Relaxed structures: I41/amd Sn(100) on Cmcm CaAg(111)

8 cells of Sn(100) on 4 of CaAg(111), with [021] along [1-10]; the film is strained by −1.2% and −2.2% in the plane and +1.3% along its normal. The learned potential PET-MAD placed the film on the substrate, for up to three pairs of terminations. DFT then relaxed up to 6 Å on each side of the interface, with the rest of the substrate held and the rest of the film rigid, and the same atoms of each slab alone.

The interface (Ag32Ca32Sn64), relaxed in r2SCAN+rVV10:
128
Lattice="-11.9577 0 0 3.3302 -12.0213 0 0 0 34.56" pbc="T T F"
Ag -5.475 -9.13 6.919
Ag 0.504 -9.13 6.919
Ag -10.13 -3.119 6.919
Ag -4.151 -3.119 6.919
Ca -6.845 -11.985 7.039
Ca -0.866 -11.985 7.039
Ca -5.521 -5.974 7.039
Ca 0.458 -5.974 7.039
Ca -8.46 -8.445 7.62
Ca -2.481 -8.445 7.62
Ca -7.135 -2.434 7.62
Ca -1.156 -2.434 7.62
Ag -3.851 -11.274 7.788
Ag 2.127 -11.274 7.788
Ag -8.506 -5.263 7.788
Ag -2.527 -5.263 7.788
Ag -10.095 -6.694 9.698
Ag -4.116 -6.694 9.698
Ag -8.771 -0.683 9.698
Ag -2.792 -0.683 9.698
Ca -5.489 -9.533 9.909
Ca 0.49 -9.533 9.909
Ca -10.144 -3.522 9.909
Ca -4.165 -3.522 9.909
Ca -8.45 -11.999 10.521
Ca -2.472 -11.999 10.521
Ca -7.126 -5.988 10.521
Ca -1.147 -5.988 10.521
Ag -8.486 -8.83 10.732
Ag -2.507 -8.83 10.732
Ag -7.162 -2.819 10.732
Ag -1.183 -2.819 10.732
Ag 1.894 -10.261 12.647
Ag -8.722 -4.278 12.641
Ag -4.051 -10.262 12.66
Ag -2.737 -4.231 12.672
Ca -4.116 -7.086 12.814
Ca 1.823 -7.116 12.825
Ca -8.778 -1.098 12.8
Ca -2.852 -1.069 12.761
Ca -7.093 -9.612 13.466
Ca -5.784 -3.61 13.491
Ca 0.209 -3.604 13.474
Ca -1.137 -9.588 13.553
Ag 0.102 -0.404 13.6
Ag -7.21 -6.455 13.652
Ag -1.244 -6.409 13.699
Ag -5.911 -0.44 13.652
Ag -1.447 -1.858 15.415
Ag -8.744 -7.921 15.587
Ag -2.709 -7.9 15.637
Ag -7.386 -1.954 15.591
Ca -4.062 -10.783 15.921
Ca 1.843 -10.694 15.87
Ca -8.743 -4.766 15.867
Ca -2.833 -4.64 15.904
Ca -5.662 -7.265 16.214
Ca -10.344 -1.134 16.189
Ca -4.392 -1.122 16.225
Ca 0.241 -6.971 16.351
Ag -7.062 -10.105 16.482
Ag -5.793 -4.172 16.554
Ag 0.184 -3.868 16.573
Ag -1.078 -9.951 16.695
Sn -1.98 -1.876 18.196
Sn -9.399 -7.792 18.466
Sn -7.811 -2.802 18.472
Sn -3.168 -8.96 18.56
Sn -3.986 -6.06 18.738
Sn -7.062 -5.861 18.75
Sn -5.487 -11.885 18.758
Sn -8.641 -10.797 18.796
Sn -10.222 -4.756 18.796
Sn -5.822 -0.041 18.825
Sn 0.341 -11.026 18.938
Sn -6.214 -8.881 18.926
Sn -1.315 -4.815 18.916
Sn -4.734 -2.981 18.883
Sn -11.178 -1.816 19.091
Sn -0.483 -7.901 19.229
Sn -3.04 -9.648 21.625
Sn -9.377 -8.229 21.582
Sn -7.959 -2.406 21.609
Sn -2.476 -0.814 21.598
Sn -5.515 -11.413 21.702
Sn -8.523 -11.261 21.719
Sn -0.009 -9.783 21.746
Sn -3.871 -6.675 21.667
Sn -7.158 -5.372 21.666
Sn -10.177 -5.272 21.721
Sn -4.646 -3.685 21.747
Sn -1.634 -3.75 21.692
Sn -5.5 -0.641 21.729
Sn -6.375 -8.375 21.801
Sn -0.857 -6.714 21.881
Sn -10.97 -2.307 21.882
Sn -5.356 -11.976 24.692
Sn -8.738 -10.585 24.692
Sn 0.207 -10.474 24.692
Sn -3.176 -9.083 24.692
Sn -6.189 -8.971 24.692
Sn -9.571 -7.58 24.692
Sn -0.626 -7.468 24.692
Sn -4.008 -6.077 24.692
Sn -7.021 -5.966 24.692
Sn -10.403 -4.575 24.692
Sn -1.458 -4.463 24.692
Sn -4.841 -3.072 24.692
Sn -7.854 -2.96 24.692
Sn -11.236 -1.569 24.692
Sn -2.291 -1.458 24.692
Sn -5.673 -0.067 24.692
Sn -5.514 -11.421 27.642
Sn -8.584 -11.108 27.647
Sn 0.049 -9.918 27.642
Sn -3.021 -9.606 27.647
Sn -6.347 -8.416 27.642
Sn -9.416 -8.103 27.647
Sn -0.784 -6.913 27.642
Sn -3.854 -6.6 27.647
Sn -7.179 -5.411 27.642
Sn -10.249 -5.098 27.647
Sn -1.617 -3.908 27.642
Sn -4.686 -3.595 27.647
Sn -8.012 -2.405 27.642
Sn -11.081 -2.092 27.647
Sn -2.449 -0.902 27.642
Sn -5.519 -0.59 27.647

The strained slab of I41/amd Sn(100) alone (Sn64), relaxed in r2SCAN+rVV10:
64
Lattice="-11.9577 0 0 3.3302 -12.0213 0 0 0 22.4" pbc="T T F"
Sn -5.372 -11.881 6.763
Sn -8.692 -10.724 6.765
Sn 0.19 -10.377 6.761
Sn -3.129 -9.222 6.762
Sn -6.204 -8.876 6.763
Sn -9.525 -7.72 6.764
Sn -0.642 -7.372 6.767
Sn -3.962 -6.216 6.763
Sn -7.037 -5.871 6.762
Sn -10.358 -4.715 6.765
Sn -1.475 -4.366 6.762
Sn -4.796 -3.212 6.762
Sn -7.871 -2.866 6.762
Sn -11.19 -1.708 6.763
Sn -2.308 -1.361 6.766
Sn -5.628 -0.206 6.765
Sn -5.492 -11.495 9.692
Sn -8.572 -11.118 9.694
Sn 0.069 -9.989 9.69
Sn -3.011 -9.613 9.692
Sn -6.324 -8.49 9.692
Sn -9.404 -8.113 9.694
Sn -0.764 -6.983 9.695
Sn -3.843 -6.608 9.694
Sn -7.157 -5.485 9.691
Sn -10.237 -5.108 9.694
Sn -1.597 -3.978 9.691
Sn -4.676 -3.603 9.692
Sn -7.989 -2.479 9.691
Sn -11.07 -2.102 9.693
Sn -2.429 -0.972 9.694
Sn -5.509 -0.598 9.695
Sn -5.346 -11.999 12.677
Sn -8.728 -10.608 12.677
Sn 0.217 -10.496 12.677
Sn -3.165 -9.105 12.677
Sn -6.179 -8.993 12.677
Sn -9.561 -7.602 12.677
Sn -0.616 -7.491 12.677
Sn -3.998 -6.1 12.677
Sn -7.011 -5.988 12.677
Sn -10.393 -4.597 12.677
Sn -1.448 -4.485 12.677
Sn -4.831 -3.094 12.677
Sn -7.844 -2.982 12.677
Sn -11.226 -1.592 12.677
Sn -2.281 -1.48 12.677
Sn -5.663 -0.089 12.677
Sn -5.504 -11.443 15.628
Sn -8.574 -11.13 15.632
Sn 0.059 -9.941 15.628
Sn -3.011 -9.628 15.632
Sn -6.336 -8.438 15.628
Sn -9.406 -8.125 15.632
Sn -0.774 -6.935 15.628
Sn -3.844 -6.622 15.632
Sn -7.169 -5.433 15.628
Sn -10.239 -5.12 15.632
Sn -1.606 -3.93 15.628
Sn -4.676 -3.617 15.632
Sn -8.002 -2.427 15.628
Sn -11.071 -2.114 15.632
Sn -2.439 -0.925 15.628
Sn -5.509 -0.612 15.632
